Relaxed structures from a DFT study of O at the asymmetric 70° grain boundary (10 -6 -4 1)/(8 -6 -2 -9) in hcp Ru

They can include metastable forms and reference structures, such as a clean host or a free molecule. Learned potentials proposed many of the starting structures, and made any amorphous part.

A form of the boundary (O16Ru236), relaxed in r2SCAN:
252
Lattice="9.7382 0 0.0078 4.1066 10.3436 0.0021 2.2961 -3.1754 33.3211" pbc="T T T"
Ru 10.284 10.176 0.022
Ru 3.927 8.474 0.231
Ru 6.544 8.14 0.28
Ru 9.914 6.441 0.49
Ru 2.803 6.106 0.555
Ru 8.799 4.074 0.826
Ru 6.176 4.414 0.791
Ru 5.053 2.041 1.099
Ru 2.433 2.378 1.061
Ru 8.422 0.346 1.308
Ru 1.308 0.001 1.366
Ru 11.421 8.317 1.598
Ru 8.782 8.669 1.589
Ru 7.662 6.281 1.9
Ru 5.041 6.639 1.872
Ru 11.049 4.593 2.137
Ru 3.924 4.249 2.166
Ru 9.928 2.211 2.445
Ru 7.308 2.556 2.395
Ru 6.187 0.184 2.703
Ru 3.561 0.532 2.681
Ru 3.922 8.848 2.95
Ru 6.542 8.511 2.996
Ru 9.918 6.791 3.138
Ru 12.536 6.474 3.246
Ru 8.8 4.421 3.5
Ru 6.188 4.756 3.471
Ru 5.047 2.386 3.783
Ru 2.428 2.72 3.78
Ru 1.308 0.356 4.041
Ru 8.424 0.691 4.036
Ru 11.399 8.637 4.241
Ru 8.802 8.98 4.219
Ru 7.667 6.635 4.516
Ru 5.063 6.964 4.508
Ru 3.966 4.584 4.822
Ru 11.058 4.956 4.83
Ru 9.93 2.578 5.139
Ru 7.303 2.904 5.077
Ru 3.507 0.894 5.337
Ru 6.119 0.561 5.411
Ru 13.638 9.206 5.567
Ru 9.905 7.142 5.737
Ru 6.594 8.784 5.664
Ru 12.57 6.87 5.939
Ru 8.788 4.764 6.155
Ru 6.213 5.244 6.236
Ru 5.077 2.853 6.37
Ru 2.408 3.119 6.483
Ru 8.414 1.071 6.656
Ru 1.301 0.744 6.822
Ru 11.374 8.992 6.805
O 3.174 -0.153 7.078
O 6.468 7.331 7.148
O 5.792 -0.138 7.236
Ru 3.857 4.988 7.354
Ru 9.854 3.005 7.709
O 9.943 7.505 7.655
Ru 10.857 5.59 7.812
O 3.737 6.957 7.827
Ru 7.141 3.088 7.909
O 4.87 9.535 8.14
Ru 7.983 7.795 8.489
O 7.563 1.268 8.579
Ru 8.306 5.234 8.597
Ru 4.438 2.595 8.736
O 11.947 8.955 8.736
Ru 4.713 -0.042 8.789
Ru 5.372 7.513 8.899
Ru 5.7 4.92 9.081
Ru 1.908 2.184 9.237
Ru 2.302 -0.427 9.431
Ru 12.37 7.107 9.554
Ru 2.98 4.549 9.651
Ru 9.042 1.816 9.82
Ru 9.412 -0.813 9.907
Ru 10.169 4.152 10.1
Ru 9.762 6.753 10.109
Ru 6.337 1.427 10.249
Ru 10.835 9.176 10.415
Ru 7.508 3.836 10.622
Ru 7.137 6.456 10.609
Ru 3.781 1.102 10.904
Ru 8.291 8.825 10.874
Ru 4.519 6.102 11.132
Ru 4.928 3.462 11.17
Ru 10.882 0.748 11.417
Ru 5.619 8.456 11.427
Ru 12.015 3.108 11.743
Ru 11.641 5.722 11.698
Ru 8.268 0.344 11.974
Ru 12.776 8.07 11.997
Ru 9.037 5.353 12.204
Ru 9.393 2.71 12.253
Ru 5.648 0.001 12.47
Ru 10.142 7.722 12.519
Ru 6.766 2.347 12.77
Ru 6.406 4.98 12.762
Ru 3.033 -0.378 13.031
Ru 7.525 7.343 13.071
Ru 3.785 4.598 13.285
Ru 4.155 1.996 13.352
Ru 10.15 -0.736 13.571
Ru 4.901 6.972 13.597
Ru 10.886 4.224 13.834
Ru 11.267 1.622 13.873
Ru 7.533 -1.115 14.092
Ru 12.009 6.606 14.151
Ru 8.646 1.254 14.412
Ru 8.263 3.867 14.36
Ru 9.017 8.857 14.627
Ru 9.389 6.237 14.671
Ru 6.028 0.883 14.933
Ru 5.656 3.503 14.891
Ru 6.768 5.876 15.204
Ru 6.393 8.486 15.158
Ru 3.026 3.133 15.436
Ru 3.406 0.516 15.479
Ru 4.148 5.503 15.741
Ru 13.512 8.118 15.698
Ru 10.525 0.15 16.017
Ru 10.143 2.768 15.967
Ru 10.883 7.749 16.239
Ru 11.264 5.137 16.283
Ru 7.523 2.394 16.504
Ru 7.9 -0.219 16.551
Ru 8.645 4.77 16.815
Ru 8.267 7.383 16.768
Ru 4.903 2.027 17.036
Ru 5.284 -0.585 17.08
Ru 5.643 7.014 17.302
Ru 6.024 4.396 17.352
Ru 2.655 -0.954 17.621
Ru 12.019 1.662 17.578
Ru 12.762 6.648 17.84
Ru 13.141 4.031 17.882
Ru 9.399 1.288 18.115
Ru 9.775 -1.321 18.161
Ru 10.512 3.661 18.428
Ru 10.14 6.281 18.386
Ru 6.778 0.927 18.647
Ru 7.151 -1.693 18.692
Ru 7.522 5.91 18.907
Ru 7.905 3.298 18.959
Ru 4.159 0.558 19.168
Ru 8.635 8.28 19.227
Ru 4.901 5.543 19.446
Ru 5.282 2.94 19.485
Ru 11.267 0.192 19.722
Ru 6.018 7.901 19.747
Ru 12.383 2.566 20.033
Ru 12.013 5.168 19.967
Ru 8.642 -0.179 20.248
Ru 13.135 7.542 20.288
Ru 9.402 4.817 20.549
Ru 9.762 2.185 20.557
Ru 6.025 -0.558 20.8
Ru 10.52 7.163 20.849
Ru 7.131 1.811 21.115
Ru 6.774 4.454 21.066
Ru 3.392 -0.905 21.322
Ru 7.9 6.82 21.345
Ru 4.527 1.443 21.621
Ru 4.153 4.056 21.576
Ru 10.548 -1.291 21.892
Ru 5.286 6.416 21.902
Ru 11.24 3.703 22.149
Ru 11.649 1.063 22.186
Ru 7.877 -1.661 22.444
Ru 12.386 6.062 22.414
Ru 9.031 0.708 22.71
Ru 8.66 3.329 22.697
Ru 5.332 -2.011 22.904
Ru 9.831 5.737 23.07
Ru 6.406 0.412 23.21
Ru 5.999 3.012 23.219
Ru 6.756 7.977 23.412
Ru 7.125 5.348 23.499
Ru 13.188 2.615 23.667
Ru 3.797 0.057 23.765
Ru 13.865 7.592 23.888
Ru 14.259 4.98 24.082
Ru 10.467 2.244 24.238
Ru 10.796 -0.349 24.42
Ru 11.455 7.206 24.53
O 4.221 -1.791 24.583
Ru 11.73 4.569 24.583
Ru 7.862 1.93 24.722
O 8.605 5.896 24.739
Ru 8.184 -0.63 24.83
O 11.297 -2.37 25.179
Ru 9.027 4.077 25.41
O 12.431 0.208 25.491
Ru 5.31 1.575 25.507
Ru 6.313 4.159 25.61
O 6.225 -0.341 25.664
Ru 12.311 2.177 25.965
O 10.376 7.303 26.083
O 9.7 -0.166 26.171
O 12.994 7.317 26.241
Ru 4.794 -1.827 26.514
Ru 14.867 6.42 26.497
Ru 7.753 6.093 26.663
Ru 13.76 4.045 26.836
Ru 11.09 4.311 26.949
Ru 9.955 1.92 27.082
Ru 7.379 2.4 27.164
Ru 3.597 0.294 27.38
Ru 6.263 0.022 27.582
Ru 9.573 -1.62 27.654
Ru 2.53 -2.042 27.751
Ru 10.048 6.603 27.908
Ru 12.66 6.27 27.982
Ru 8.864 4.261 28.242
Ru 6.238 4.586 28.18
Ru 5.11 2.209 28.489
Ru 12.202 2.58 28.497
Ru 11.105 0.2 28.811
Ru 8.501 0.529 28.802
Ru 7.366 -1.815 29.1
Ru 4.768 -1.473 29.078
Ru 7.744 6.473 29.283
Ru 14.86 6.808 29.278
Ru 13.739 4.444 29.539
Ru 11.12 4.778 29.536
Ru 9.98 2.409 29.848
Ru 7.368 2.744 29.819
Ru 3.631 0.69 30.073
Ru 6.249 0.373 30.181
Ru 9.626 -1.347 30.323
Ru 12.245 -1.684 30.369
Ru 12.607 6.633 30.638
Ru 9.98 6.98 30.616
Ru 8.859 4.608 30.924
Ru 6.24 4.953 30.874
Ru 5.119 2.572 31.181
Ru 12.244 2.915 31.153
Ru 11.127 0.525 31.447
Ru 8.505 0.884 31.419
Ru 7.386 -1.504 31.73
Ru 4.746 -1.153 31.72
Ru 7.746 6.818 32.011
Ru 14.86 7.163 31.953
Ru 11.115 5.124 32.219
Ru 13.735 4.786 32.257
Ru 9.992 2.75 32.528
Ru 7.368 3.09 32.493
Ru 6.254 0.723 32.829
Ru 13.364 1.059 32.764
Ru 9.624 -0.975 33.039
Ru 12.241 -1.309 33.088
Ru 5.884 -3.011 33.297
